Relaxed crystal structures

Hf2Cr3Si (P63/mmc), relaxed in r2SCAN:
{"group": "P6_3/mmc", "cell": {"a": 5.03, "c": 8.219}, "sites": [["Hf", "4f", "1/3", "2/3", 0.0646], ["Cr", "6h", 0.8265, 0.653, 0.25], ["Si", "2a", 0, 0, 0]]}
